Relaxed structures from a DFT study of Al on Ti's site in a stack of amorphous HfO2 between Ti3AlC(001) electrodes

They can include metastable forms and reference structures, such as a clean host or a free molecule. Learned potentials proposed many of the starting structures, and made any amorphous part.

A periodic cell (Al25C16Hf63O126Ti55, net moment 0.9 μB), relaxed in r2SCAN:
285
Lattice="11.7866 0 0 0 11.7866 0 0.6227 -0.4848 26.7096" pbc="T T T"
Al 10.18 2.449 0.029
Ti 1.803 8.118 0.008
Al 7.424 11.072 0.016
Al 4.37 2.122 0.077
Al 1.628 10.849 0.069
Al 7.396 5.131 0.236
Al 4.534 7.978 0.177
Ti 0.053 6.653 1.817
Ti 8.933 9.587 1.777
Ti 8.922 0.798 1.933
Ti 0.045 3.694 1.934
Ti 2.969 3.664 1.874
Ti 8.967 6.699 1.945
Ti 5.93 0.702 1.951
C 1.525 2.182 1.995
C 4.473 5.117 2.04
C 10.36 5.179 1.956
Ti 2.963 6.54 2.035
C 7.456 8.098 1.968
Ti 0.086 9.584 1.99
Ti 5.984 9.562 2.005
C 4.467 10.997 1.988
C 10.375 11.055 1.996
Ti 2.977 0.666 2.063
C 7.401 2.205 2.07
Ti 5.905 3.622 2.145
Ti 8.868 3.712 2.118
C 1.538 8.075 2.08
Ti 0.064 0.717 2.213
Ti 5.978 6.597 2.204
Ti 3.058 9.487 2.208
Ti 7.392 2.064 4.136
Al 4.465 2.153 4.112
Al 10.345 2.229 4.102
Ti 1.578 2.32 4.075
Ti 4.334 5.025 4.123
Al 1.509 5.113 4.101
Al 7.458 5.115 4.103
Ti 10.505 5.223 4.062
Ti 1.432 7.921 4.126
Al 4.498 8.053 4.105
Al 10.384 8.109 4.055
Ti 7.531 8.245 4.054
Al 1.522 11.014 4.11
Ti 10.226 10.997 4.087
Ti 4.612 11.071 4.098
Al 7.428 11.052 4.089
Ti 5.964 6.587 5.98
Ti 3.039 9.513 6.026
Ti 2.993 0.702 6.13
Ti 11.772 0.785 6.071
C 1.52 2.19 6.112
C 10.373 5.155 6.131
Ti 8.915 6.635 6.054
C 7.412 8.086 6.122
Ti 11.822 9.553 6.111
C 7.407 2.178 6.221
Ti 5.943 3.626 6.187
Ti 8.933 3.618 6.186
C 4.487 5.112 6.219
Ti 2.978 6.54 6.196
C 1.54 8.083 6.2
Ti 5.979 9.587 6.248
C 4.464 11.006 6.194
C 10.356 11.058 6.165
Ti 3.067 3.579 6.341
Ti 11.87 3.703 6.309
Ti 8.852 9.606 6.3
Ti 5.919 0.714 6.37
Ti 8.85 0.703 6.4
Ti 11.868 6.608 6.375
Al 7.443 5.2 7.963
Al 4.556 7.922 7.987
Al 10.299 8.084 8.047
Al 1.483 11.069 7.953
Al 1.675 5.103 8.105
Al 4.379 2.006 8.202
Ti 1.496 2.065 8.166
Al 10.362 2.226 8.212
Ti 10.175 5.219 8.2
Ti 7.415 7.901 8.205
Ti 1.772 8.452 8.216
Al 7.328 11.076 8.239
Al 7.361 2.395 8.281
Ti 4.834 5.049 8.319
Ti 4.207 10.901 8.309
Ti 10.421 10.902 8.274
O 4.115 1.176 9.922
O 1.622 5.287 9.929
Hf 11.919 6.896 9.945
O 10.538 2.604 10.032
O 6.743 11.186 9.963
O 1.268 2.239 10.1
O 10.645 5.302 10.101
O 7.334 2.397 10.154
Hf 3.373 6.568 10.22
O 7.4 8.098 10.248
O 4.205 10.129 10.167
O 10.223 10.771 10.24
O 4.731 4.962 10.614
O 1.853 8.048 10.599
Hf 11.282 0.684 10.84
Hf 6.554 6.162 10.798
Hf 9.339 8.951 10.771
Hf 12.023 3.933 10.863
O 1.379 -0.199 10.955
Hf 5.965 1.017 10.967
Hf 5.946 9.536 11.072
O 4.977 7.552 11.164
Hf 2.485 9.948 11.174
O 8.254 5.191 11.396
O 10.928 7.907 11.425
Hf 2.7 1.597 11.457
Hf 8.633 3.079 11.665
O 9.587 1.317 11.818
O 0.369 5.823 12.01
O 8.107 10.088 12.024
O 4.55 2.435 12.102
O 2.157 3.593 12.133
O 5.458 11.216 12.188
O 10.511 3.925 12.36
Hf 10.025 6.012 12.434
O 8.711 7.615 12.5
O 7.213 1.189 12.573
O 0.805 1.609 12.591
O 3.064 6.334 12.578
O 3 -0.033 12.747
Hf 4.115 4.319 12.661
O 3.711 9.24 12.73
O 11.013 11.378 12.676
O 1.146 9.523 12.837
O 6.192 8.68 12.924
Hf 9.004 -0.157 13.016
O 5.733 5.675 12.999
Hf 1.083 7.491 12.972
O 7.55 3.525 13.285
Hf 4.6 7.535 13.455
Hf 1.044 11.465 13.539
Hf 7.896 8.724 13.932
O 11.163 7.047 13.993
Hf 4.59 10.842 13.977
Hf 1.064 3.089 14.058
O 9.565 9.945 14.243
O 9.126 5.537 14.348
Hf 6.788 1.905 14.474
O 2.982 4.013 14.491
O 8.71 1.044 14.595
Hf 7.026 5.043 14.61
O 6.841 10.617 14.551
O 4.863 0.987 14.746
O 5.441 3.531 14.726
O 11.248 2.321 14.788
O 2.041 7.6 14.756
O 2.071 1.572 15.018
O 6.905 7.213 14.958
O 4.646 8.976 15.144
O 2.724 10.741 15.197
O 0.716 4.942 15.265
O 4.326 6.521 15.33
O 11.996 11.139 15.351
Hf 10.662 5.9 15.658
Hf 3.836 2.547 15.774
O 7.96 3.229 15.757
Hf 2.562 5.69 15.881
Hf 10.598 9.816 15.943
Hf 9.818 1.985 16.021
Hf 2.816 8.899 16.108
O 8.599 8.992 16.332
Hf 7.557 10.844 16.417
O 9.562 -0.263 16.534
O 6.805 0.934 16.459
O 10.251 4.007 16.603
O 11.119 7.846 16.63
O 6.612 5.249 16.663
Hf 5.779 7.535 16.681
Hf 1.672 0.095 16.811
O 3.486 4.334 16.991
O 9.181 6.277 17.035
O 6.158 9.672 17.233
O 2.007 7.103 17.342
O 1.36 9.828 17.277
O 11.523 1.063 17.364
O 2.252 2.077 17.435
Hf 8.41 4.431 17.409
O 4.932 2.388 17.593
O 3.658 -0.173 17.669
O 3.957 8.706 17.837
O 8.966 1.938 18.003
O 4.74 6.392 17.968
Hf 9.106 8.007 18.116
O 10.442 9.776 18.131
O 7.125 7.416 18.274
Hf 6.901 1.505 18.358
Hf 5.039 4.424 18.397
Hf 0.471 8.355 18.396
O 7.87 11.433 18.492
Hf 9.908 0.036 18.588
Hf 0.562 2.448 18.711
O 6.999 3.535 18.706
Hf 4.935 10.344 18.716
O 1.645 0.31 19.135
Hf 3.522 1.48 19.052
O 11.806 4.312 19.088
O 8.943 4.976 19.307
Hf 3.328 7.129 19.275
O 10.717 7.257 19.375
O 5.439 0.509 19.49
O 10.871 1.571 19.819
O 3.529 5.199 19.786
O 1.471 7.441 19.891
O 2.041 2.753 20.005
O 8.504 8.571 19.991
O 4.795 2.994 20.097
O 6.086 5.36 20.121
O 0.472 9.702 20.057
Hf 10.669 5.346 20.236
O 6.203 9.592 20.182
Hf 6.742 7.394 20.292
O 3.574 9.984 20.27
O 9.375 -0.36 20.642
O 7.656 1.928 20.745
Hf 7.652 4.096 20.678
O 4.692 7.629 20.691
Hf 1.853 10.991 20.931
O 3.45 0.887 21.116
Hf 9.628 1.543 21.335
O 9.671 3.692 21.431
O 8.073 6.13 21.425
Hf 8.03 10.023 21.355
Hf 4.521 4.795 21.545
Hf 11.626 8.353 21.491
Hf 5.365 1.53 21.58
O 0.831 0.749 21.81
O 11.309 6.236 21.909
Hf 4.828 9.468 21.929
Hf 1.909 2.453 21.981
O 6.178 11.32 22.067
O 6.267 3.5 22.211
O 6.868 8.408 22.261
O 9.824 8.886 22.263
O 3.728 3.147 22.5
O 0.575 3.845 22.601
O 3.05 5.65 22.627
O 1.367 7.715 22.562
O 0.648 10.109 22.601
O 5.664 6.043 22.835
O 3.199 10.565 22.757
O 10.511 1.667 23.093
Hf 7.513 6.617 23.297
O 8.355 10.701 23.279
Hf 1.115 5.828 23.407
O 4.024 8.266 23.358
Hf 10.409 3.819 23.559
O 5.126 1.346 23.653
O 8.407 4.637 23.656
Hf 12.08 0.218 23.772
O 2.166 1.527 23.89
Hf 2.075 9.021 23.92
Hf 6.88 -0.085 24.179
Hf 6.841 3.518 24.283
Hf 4.155 6.442 24.293
Hf 9.675 9.268 24.284
Hf 3.653 -0.024 24.591
O 7.71 1.757 24.601
O 4.985 4.441 24.649
O 11.286 5.317 24.583
O 5.296 10.53 24.573
Hf 3.548 2.988 24.714
O 8.438 7.684 24.685
O 11.372 8.257 24.746
O 10.69 10.929 24.68
O 2.194 7.09 24.804
O 2.228 4.527 24.858
O 1.733 10.893 24.904
O 10.342 3.088 25.361
O 11.95 1.027 25.679
Ti 10.917 4.687 26.542
Al 11.215 7.774 26.522
Ti 7.889 7.48 26.591
Ti 5.139 10.266 26.603
Ti 1.82 1.516 26.665
Ti 7.934 1.804 26.698
Al 2.092 4.604 26.702
Ti 5.378 4.705 26.679
Ti 11.116 10.99 26.654
